Relaxed structures: R-3m B6As(10-11) on F-43m YNiBi(110)

2 cells of B6As(10-11) on 2 of YNiBi(110), with [1-210] along [001]; the film is strained by +4.9% and +4.8% in the plane and −1.9% along its normal. The learned potential PET-MAD placed the film on the substrate, for up to three pairs of terminations. DFT then relaxed up to 6 Å on each side of the interface, with the rest of the substrate held and the rest of the film rigid, and the same atoms of each slab alone.

The interface (16 As, 96 B, 20 Bi, 20 Ni and 20 Y atoms), relaxed in r2SCAN+rVV10:
172
Lattice="0 6.4275 0 -9.0898 0 0 0 0 53.76" pbc="T T F"
Bi -6.817 0.04 6.688
Bi -2.272 0.04 6.688
Y -6.82 3.206 6.859
Y -2.275 3.206 6.859
Ni -4.548 1.529 7.013
Ni -0.004 1.529 7.013
Bi -4.548 3.231 9.096
Bi -0.003 3.231 9.096
Ni -6.818 4.821 9.066
Ni -2.273 4.821 9.066
Y -4.546 6.426 9.076
Y -0.001 6.426 9.076
Bi -6.817 0 11.373
Bi -2.272 0 11.373
Ni -4.545 1.607 11.373
Ni 0 1.607 11.373
Y -6.817 3.214 11.373
Y -2.272 3.214 11.373
Y -4.545 0 13.645
Y 0 0 13.645
Bi -4.545 3.214 13.645
Bi 0 3.214 13.645
Ni -6.817 4.821 13.645
Ni -2.272 4.821 13.645
Bi -6.817 0 15.918
Bi -2.272 0 15.918
Ni -4.545 1.607 15.918
Ni 0 1.607 15.918
Y -6.817 3.214 15.918
Y -2.272 3.214 15.918
Y -4.545 0 18.19
Y 0 0 18.19
Bi -4.545 3.214 18.19
Bi 0 3.214 18.19
Ni -6.817 4.821 18.19
Ni -2.272 4.821 18.19
Bi -6.817 0 20.463
Bi -2.272 0 20.463
Ni -4.545 1.607 20.463
Ni 0 1.607 20.463
Y -6.817 3.214 20.463
Y -2.272 3.214 20.463
Ni -2.274 4.856 22.635
Bi -9.017 3.213 22.726
Bi -4.62 3.215 22.724
Y -9.067 0.004 22.755
Y -4.569 0.005 22.757
Ni -6.818 4.809 22.808
Y -2.278 3.201 24.736
Bi -2.272 0.085 24.924
Ni -9.064 1.633 25.08
Ni -4.571 1.634 25.082
Y -6.815 3.153 25.194
Bi -6.821 6.385 25.156
Ni -2.277 4.917 26.795
Bi -4.247 3.316 27.207
Bi -0.299 3.33 27.183
Ni -6.852 4.939 27.543
Y -4.59 0.246 27.692
Y -9.039 0.266 27.722
As -6.821 2.08 28.682
As -2.276 5.443 28.929
B -1.338 2.288 29.322
B -3.171 2.28 29.36
B -7.655 5.269 29.419
B -5.955 5.262 29.376
B -2.263 0.817 29.841
B -6.81 0.328 29.866
B -6.808 3.813 29.922
B -2.261 3.67 29.956
B -0.682 1.202 30.686
B -5.239 4.283 30.74
B -5.229 6.38 30.676
B -3.808 1.238 30.759
B -3.806 3.152 30.826
B -0.686 3.2 30.758
B -8.348 4.343 30.815
B -8.355 6.331 30.751
B -6.787 0.372 31.595
B -2.24 0.761 31.587
B -2.24 3.599 31.669
B -6.787 3.905 31.655
B -1.277 2.168 32.101
B -5.821 5.358 32.068
B -3.113 2.17 32.311
B -7.659 5.356 32.292
As -2.291 5.398 32.639
As -6.841 2.134 32.658
As -4.537 5.377 33.634
As -9.081 2.147 33.652
B -3.708 2.155 33.963
B -8.252 5.369 33.963
B -5.534 2.158 34.197
B -0.989 5.371 34.197
B -0.042 0.368 34.653
B -4.575 0.73 34.651
B -4.587 3.582 34.653
B -0.03 3.944 34.651
B -3.006 1.157 35.454
B -3.009 3.151 35.452
B -7.551 4.37 35.454
B -7.554 6.365 35.452
B -6.111 1.155 35.585
B -6.117 3.153 35.585
B -1.566 4.369 35.585
B -1.572 6.366 35.585
B -0.001 0.367 36.389
B -4.533 0.729 36.387
B -4.546 3.581 36.389
B -9.078 3.942 36.387
B -3.591 2.153 36.845
B -8.136 5.367 36.845
B -5.418 2.153 37.074
B -0.873 5.367 37.074
As -0.029 2.155 37.402
As -4.574 5.369 37.402
As -2.278 2.154 38.391
As -6.823 5.368 38.391
B -5.983 2.155 38.719
B -1.438 5.369 38.719
B -7.809 2.158 38.953
B -3.264 5.371 38.953
B -2.317 0.368 39.409
B -6.85 0.73 39.407
B -6.862 3.582 39.409
B -2.305 3.944 39.407
B -5.281 1.157 40.211
B -5.284 3.151 40.208
B -0.736 4.37 40.211
B -0.739 6.365 40.208
B -8.386 1.155 40.341
B -8.392 3.153 40.342
B -3.841 4.369 40.341
B -3.847 6.366 40.342
B -2.277 0.367 41.145
B -6.808 0.729 41.143
B -6.822 3.581 41.145
B -2.263 3.942 41.143
B -5.867 2.153 41.601
B -1.322 5.367 41.601
B -7.693 2.153 41.83
B -3.148 5.367 41.83
As -2.304 2.155 42.159
As -6.849 5.369 42.159
As -4.55 2.155 43.128
As -0.005 5.369 43.128
B -8.279 2.154 43.496
B -3.734 5.368 43.496
B -1.001 2.155 43.709
B -5.546 5.369 43.709
B -4.598 0.386 44.158
B -0.054 0.711 44.158
B -0.054 3.6 44.158
B -4.599 3.925 44.158
B -7.572 1.145 44.991
B -7.573 3.166 44.99
B -3.027 4.359 44.991
B -3.028 6.379 44.99
B -6.156 0.009 45.061
B -1.61 1.085 45.063
B -1.611 3.222 45.061
B -6.155 4.299 45.063
B -4.579 0.451 45.916
B -0.033 0.645 45.916
B -0.034 3.664 45.916
B -4.578 3.859 45.916
B -8.306 2.156 46.257
B -0.866 2.155 46.287
B -5.411 5.368 46.287
B -3.761 5.369 46.257
As -4.584 2.151 47.122
As -0.04 5.365 47.122

The strained slab of R-3m B6As(10-11) alone (16 As and 96 B atoms), relaxed in r2SCAN+rVV10:
112
Lattice="0 6.4275 0 -9.0898 0 0 0 0 32" pbc="T T F"
As -5.752 2.154 6.743
As -3.281 5.367 6.747
B -1.847 2.153 7.511
B -7.18 5.367 7.538
B -3.658 2.154 7.625
B -5.359 5.367 7.611
B -6.434 0.444 7.88
B -2.618 0.648 7.894
B -2.618 3.659 7.894
B -6.434 3.863 7.88
B -0.784 1.115 8.565
B -0.784 3.192 8.564
B -8.256 4.386 8.648
B -8.256 6.348 8.648
B -3.853 1.182 9.115
B -3.853 3.125 9.116
B -5.171 4.311 9.053
B -5.17 6.423 9.053
B -6.788 0.387 9.66
B -2.23 0.706 9.651
B -2.23 3.601 9.65
B -6.789 3.92 9.66
B -1.235 2.154 10.036
B -7.688 5.367 10.307
B -5.913 5.367 10.267
B -3.026 2.154 10.423
As -6.852 2.153 10.699
As -2.267 5.367 10.694
As -9.076 2.154 11.652
As -4.542 5.367 11.733
B -3.703 2.153 12.018
B -8.248 5.367 12.018
B -5.529 2.156 12.252
B -0.984 5.369 12.252
B -0.037 0.366 12.708
B -4.571 0.728 12.706
B -4.582 3.58 12.708
B -0.026 3.942 12.706
B -3.001 1.155 13.509
B -3.004 3.15 13.507
B -7.546 4.369 13.509
B -7.549 6.363 13.507
B -6.106 1.154 13.64
B -6.112 3.151 13.64
B -1.561 4.367 13.64
B -1.568 6.364 13.64
B -9.086 0.365 14.444
B -4.528 0.727 14.442
B -4.542 3.579 14.444
B -9.073 3.941 14.442
B -3.587 2.151 14.9
B -8.132 5.365 14.9
B -5.413 2.151 15.129
B -0.868 5.365 15.129
As -0.024 2.153 15.457
As -4.569 5.367 15.457
As -2.273 2.152 16.446
As -6.818 5.366 16.446
B -5.978 2.153 16.774
B -1.433 5.367 16.774
B -7.804 2.156 17.008
B -3.259 5.369 17.008
B -2.312 0.366 17.464
B -6.846 0.728 17.462
B -6.857 3.58 17.464
B -2.301 3.942 17.462
B -5.276 1.155 18.265
B -5.279 3.15 18.263
B -0.731 4.369 18.265
B -0.735 6.363 18.263
B -8.381 1.154 18.396
B -8.387 3.151 18.397
B -3.836 4.367 18.396
B -3.843 6.364 18.397
B -2.272 0.365 19.2
B -6.803 0.727 19.198
B -6.817 3.579 19.2
B -2.258 3.941 19.198
B -5.862 2.151 19.656
B -1.317 5.365 19.656
B -7.688 2.151 19.885
B -3.143 5.365 19.885
As -2.299 2.153 20.214
As -6.844 5.367 20.214
As -4.545 2.154 21.183
As 0 5.367 21.183
B -8.274 2.152 21.551
B -3.729 5.366 21.551
B -0.996 2.153 21.764
B -5.541 5.367 21.764
B -4.594 0.384 22.212
B -0.049 0.71 22.213
B -0.049 3.598 22.212
B -4.594 3.923 22.213
B -7.568 1.143 23.046
B -7.568 3.164 23.045
B -3.023 4.357 23.046
B -3.023 6.378 23.045
B -6.151 0.007 23.116
B -1.605 1.084 23.118
B -1.606 3.22 23.116
B -6.15 4.298 23.118
B -4.574 0.449 23.971
B -0.028 0.643 23.971
B -0.029 3.662 23.971
B -4.573 3.857 23.971
B -8.301 2.154 24.312
B -0.861 2.153 24.342
B -5.406 5.367 24.342
B -3.756 5.367 24.312
As -4.58 2.15 25.177
As -0.035 5.363 25.177
